Relaxed structures: Fm-3m KF(100) on R-3m LiRhO2(0001)

6 cells of KF(100) on 10 of LiRhO2(0001), with [03-1] along [14-50]; the film is strained by −0.4% and −4.2% in the plane and +1.1% along its normal. The learned potential PET-MAD placed the film on the substrate, for up to three pairs of terminations. DFT then relaxed up to 6 Å on each side of the interface, with the rest of the substrate held and the rest of the film rigid, and the same atoms of each slab alone.

The interface (42 F, 42 K, 40 Li, 80 O and 40 Rh atoms), relaxed in r2SCAN+rVV10:
244
Lattice="-6.0686 5.2556 0 -9.1029 -5.2556 0 0 0 50.4" pbc="T T F"
Li -12.137 -1.705 7.292
Li -9.103 -1.705 7.292
Li -6.069 -1.705 7.292
Li -3.034 -1.705 7.292
Li -6.069 3.55 7.292
O -10.621 -2.578 8.065
O -7.587 -2.578 8.065
O -4.553 -2.578 8.065
O -12.139 -0.034 8.135
O -9.104 -0.034 8.135
O -6.07 -0.034 8.135
O -3.036 -0.034 8.135
O -7.587 2.678 8.065
O -4.553 2.678 8.065
O -6.07 5.221 8.135
Rh -9.104 -3.509 9.154
Rh -13.656 -0.863 9.225
Rh -10.622 -0.863 9.225
Rh -7.587 -0.863 9.225
Rh -4.553 -0.863 9.225
Rh -1.519 -0.863 9.225
Rh -12.139 1.746 9.154
Rh -9.104 1.746 9.154
Rh -6.07 1.746 9.154
Rh -3.036 1.746 9.154
O -7.589 -4.343 10.259
O -12.138 -1.783 10.291
O -9.104 -1.783 10.291
O -6.07 -1.783 10.291
O -10.623 0.913 10.259
O -7.589 0.913 10.259
O -4.554 0.913 10.259
O -1.52 0.913 10.259
O -9.104 3.472 10.291
O -6.07 3.472 10.291
Li -10.617 -2.623 11.503
Li -7.582 -2.623 11.503
Li -4.548 -2.623 11.503
Li -15.166 -0.002 11.521
Li -12.132 -0.002 11.521
Li -9.098 -0.002 11.521
Li -6.063 -0.002 11.521
Li -3.029 -0.002 11.521
Li -7.582 2.633 11.503
Li -4.548 2.633 11.503
O -9.103 -3.504 12.739
O -6.069 -3.504 12.739
O -13.654 -0.876 12.739
O -10.62 -0.876 12.739
O -7.586 -0.876 12.739
O -4.551 -0.876 12.739
O -1.517 -0.876 12.739
O -9.103 1.752 12.739
O -6.069 1.752 12.739
O -3.034 1.752 12.739
Rh -7.586 -4.38 13.824
Rh -12.137 -1.752 13.824
Rh -9.103 -1.752 13.824
Rh -6.069 -1.752 13.824
Rh -3.034 -1.752 13.824
Rh -10.62 0.876 13.824
Rh -7.586 0.876 13.824
Rh -4.552 0.876 13.824
Rh -1.517 0.876 13.824
Rh -6.069 3.504 13.824
O -10.62 -2.628 14.909
O -7.586 -2.628 14.909
O -4.551 -2.628 14.909
O -12.137 0 14.909
O -9.103 0 14.909
O -6.069 0 14.909
O -3.034 0 14.909
O 0 0 14.909
O -7.586 2.628 14.909
O -4.551 2.628 14.909
Li -9.103 -3.504 16.153
Li -6.069 -3.504 16.153
Li -13.654 -0.876 16.153
Li -10.62 -0.876 16.153
Li -7.586 -0.876 16.153
Li -4.551 -0.876 16.153
Li -1.517 -0.876 16.153
Li -9.103 1.752 16.153
Li -6.069 1.752 16.153
Li -3.034 1.752 16.153
O -7.586 -4.38 17.396
O -12.137 -1.752 17.396
O -9.103 -1.752 17.396
O -6.069 -1.752 17.396
O -3.034 -1.752 17.396
O -10.62 0.876 17.396
O -7.586 0.876 17.396
O -4.552 0.876 17.396
O -1.517 0.876 17.396
O -6.069 3.504 17.396
Rh -10.62 -2.628 18.481
Rh -7.586 -2.628 18.481
Rh -4.551 -2.628 18.481
Rh -12.137 0 18.481
Rh -9.103 0 18.481
Rh -6.069 0 18.481
Rh -3.034 0 18.481
Rh 0 0 18.481
Rh -7.586 2.628 18.481
Rh -4.551 2.628 18.481
O -9.103 -3.504 19.566
O -6.069 -3.504 19.566
O -13.654 -0.876 19.566
O -10.62 -0.876 19.566
O -7.586 -0.876 19.566
O -4.551 -0.876 19.566
O -1.517 -0.876 19.566
O -9.103 1.752 19.566
O -6.069 1.752 19.566
O -3.034 1.752 19.566
Li -12.131 -1.751 20.818
Li -6.08 -1.756 20.826
Li -9.104 -1.736 20.816
Li -13.625 0.875 20.797
Li -10.624 0.885 20.819
Li -7.609 0.893 20.814
Li -4.569 0.885 20.797
Li -1.522 0.88 20.777
Li -9.118 3.493 20.82
Li -6.066 3.49 20.814
O -10.632 -2.598 22.029
O -7.592 -2.593 22.043
O -4.564 -2.604 22.066
O -12.142 0.004 22.071
O -9.116 0.009 22.065
O -6.071 -0.018 22.081
O -3.037 -0.048 22.068
O -7.572 2.624 22.056
O -4.545 2.636 22.053
O -6.056 5.205 22.057
Rh -9.106 -3.52 23.076
Rh -6.081 -3.498 23.147
Rh -6.061 1.739 23.137
Rh -3.026 1.733 23.108
Rh -9.114 1.753 23.145
Rh -7.575 4.365 23.146
Rh -13.639 -0.878 23.158
Rh -7.604 -0.856 23.162
Rh -4.563 -0.872 23.166
Rh -10.628 -0.849 23.16
O -7.606 -4.364 24.18
O -12.096 -1.804 24.245
O -9.129 -1.782 24.183
O -10.626 0.936 24.224
O -7.591 0.921 24.222
O -4.534 0.884 24.216
O -1.514 0.865 24.152
O -6.028 3.466 24.249
O -6.132 -1.764 24.257
O -9.103 3.484 24.263
Li -10.426 -2.836 25.086
Li -7.543 2.695 25.13
Li -7.967 -2.82 25.175
Li -4.661 -2.365 25.192
Li -4.356 2.503 25.16
K -2.684 -0.041 26.44
F -9.273 -3.422 26.542
K -6.157 0.503 26.486
K -14.28 -0.543 26.603
F -4.688 -1.609 26.91
F -3.934 2.275 26.898
F -7.391 2.931 26.899
K -9.562 1.425 27.06
K -10.787 -1.528 27.261
F -8.338 -0.612 27.381
F -12.036 0.518 27.379
K -6.943 -2.56 27.521
F -2.522 0.026 29.574
K -3.901 2.179 29.6
K -7.344 3.037 29.565
K -4.741 -1.287 29.746
F -6.094 0.825 29.722
F -5.126 4.402 29.682
K -9.407 -3.95 29.782
F -10.675 -1.786 29.809
F -9.658 1.738 29.759
K -8.36 -0.417 29.898
K -11.945 0.403 29.906
F -7.102 -2.629 29.952
F -9.388 -3.948 32.454
K -7.112 -2.634 32.454
K -10.652 -1.758 32.454
F -4.836 -1.32 32.454
F -8.376 -0.445 32.454
K -2.561 -0.007 32.454
F -11.916 0.431 32.454
K -6.101 0.869 32.454
K -9.641 1.745 32.454
F -3.825 2.183 32.454
F -7.365 3.059 32.454
K -5.089 4.373 32.454
K -9.388 -3.948 35.12
F -7.112 -2.634 35.12
F -10.652 -1.758 35.12
K -4.836 -1.32 35.12
K -8.376 -0.445 35.12
F -2.561 -0.007 35.12
K -11.916 0.431 35.12
F -6.101 0.869 35.12
F -9.641 1.745 35.12
K -3.825 2.183 35.12
K -7.365 3.059 35.12
F -5.089 4.373 35.12
F -9.388 -3.948 37.786
K -7.112 -2.634 37.786
K -10.652 -1.758 37.786
F -4.836 -1.32 37.786
F -8.376 -0.445 37.786
K -2.561 -0.007 37.786
F -11.916 0.431 37.786
K -6.101 0.869 37.786
K -9.641 1.745 37.786
F -3.825 2.183 37.786
F -7.365 3.059 37.786
K -5.089 4.373 37.786
K -9.379 -3.941 40.454
F -7.109 -2.629 40.462
F -10.649 -1.753 40.462
K -4.827 -1.313 40.454
K -8.367 -0.437 40.454
F -2.557 -0.001 40.462
K -11.907 0.439 40.454
F -6.097 0.875 40.462
F -9.637 1.751 40.462
K -3.816 2.191 40.454
K -7.356 3.066 40.454
F -5.086 4.378 40.462
F -9.389 -3.95 43.101
K -7.112 -2.635 43.125
K -10.652 -1.759 43.125
F -4.838 -1.322 43.101
F -8.378 -0.446 43.101
K -2.561 -0.008 43.125
F -11.918 0.43 43.101
K -6.101 0.868 43.125
K -9.641 1.744 43.125
F -3.827 2.182 43.101
F -7.367 3.058 43.101
K -5.089 4.372 43.125

The strained slab of Fm-3m KF(100) alone (42 F and 42 K atoms), relaxed in r2SCAN+rVV10:
84
Lattice="-6.0686 5.2556 0 -9.1029 -5.2556 0 0 0 30.24" pbc="T T F"
F -9.395 -3.954 7.141
K -7.114 -2.637 7.132
K -10.653 -1.761 7.115
F -4.84 -1.326 7.144
F -8.376 -0.449 7.137
K -2.562 -0.01 7.124
F -11.919 0.426 7.144
K -6.099 0.864 7.118
K -9.642 1.74 7.107
F -3.827 2.181 7.14
F -7.37 3.053 7.142
K -5.097 4.369 7.117
K -9.389 -3.947 9.798
F -7.115 -2.637 9.787
F -10.65 -1.758 9.787
K -4.839 -1.32 9.799
K -8.377 -0.444 9.796
F -2.566 -0.004 9.793
K -11.918 0.431 9.798
F -6.104 0.87 9.789
F -9.644 1.745 9.79
K -3.827 2.188 9.8
K -7.367 3.06 9.799
F -5.096 4.374 9.791
F -9.387 -3.95 12.463
K -7.112 -2.636 12.463
K -10.652 -1.76 12.463
F -4.836 -1.322 12.463
F -8.376 -0.446 12.463
K -2.56 -0.008 12.463
F -11.916 0.43 12.463
K -6.1 0.868 12.463
K -9.64 1.744 12.463
F -3.824 2.182 12.463
F -7.364 3.058 12.463
K -5.089 4.372 12.463
K -9.387 -3.95 15.129
F -7.112 -2.636 15.129
F -10.652 -1.76 15.129
K -4.836 -1.322 15.129
K -8.376 -0.446 15.129
F -2.56 -0.008 15.129
K -11.916 0.43 15.129
F -6.1 0.868 15.129
F -9.64 1.744 15.129
K -3.824 2.182 15.129
K -7.364 3.058 15.129
F -5.089 4.372 15.129
F -9.387 -3.95 17.795
K -7.112 -2.636 17.795
K -10.652 -1.76 17.795
F -4.836 -1.322 17.795
F -8.376 -0.446 17.795
K -2.56 -0.008 17.795
F -11.916 0.43 17.795
K -6.1 0.868 17.795
K -9.64 1.744 17.795
F -3.824 2.182 17.795
F -7.364 3.058 17.795
K -5.089 4.372 17.795
K -9.378 -3.942 20.462
F -7.108 -2.63 20.471
F -10.648 -1.754 20.471
K -4.827 -1.314 20.462
K -8.367 -0.439 20.462
F -2.557 -0.003 20.471
K -11.907 0.437 20.462
F -6.097 0.873 20.471
F -9.637 1.749 20.471
K -3.815 2.189 20.462
K -7.355 3.065 20.462
F -5.085 4.377 20.471
F -9.389 -3.951 23.109
K -7.112 -2.637 23.134
K -10.652 -1.761 23.134
F -4.838 -1.323 23.109
F -8.378 -0.447 23.109
K -2.56 -0.009 23.134
F -11.918 0.429 23.109
K -6.1 0.867 23.134
K -9.64 1.743 23.134
F -3.826 2.18 23.109
F -7.366 3.056 23.109
K -5.089 4.371 23.134
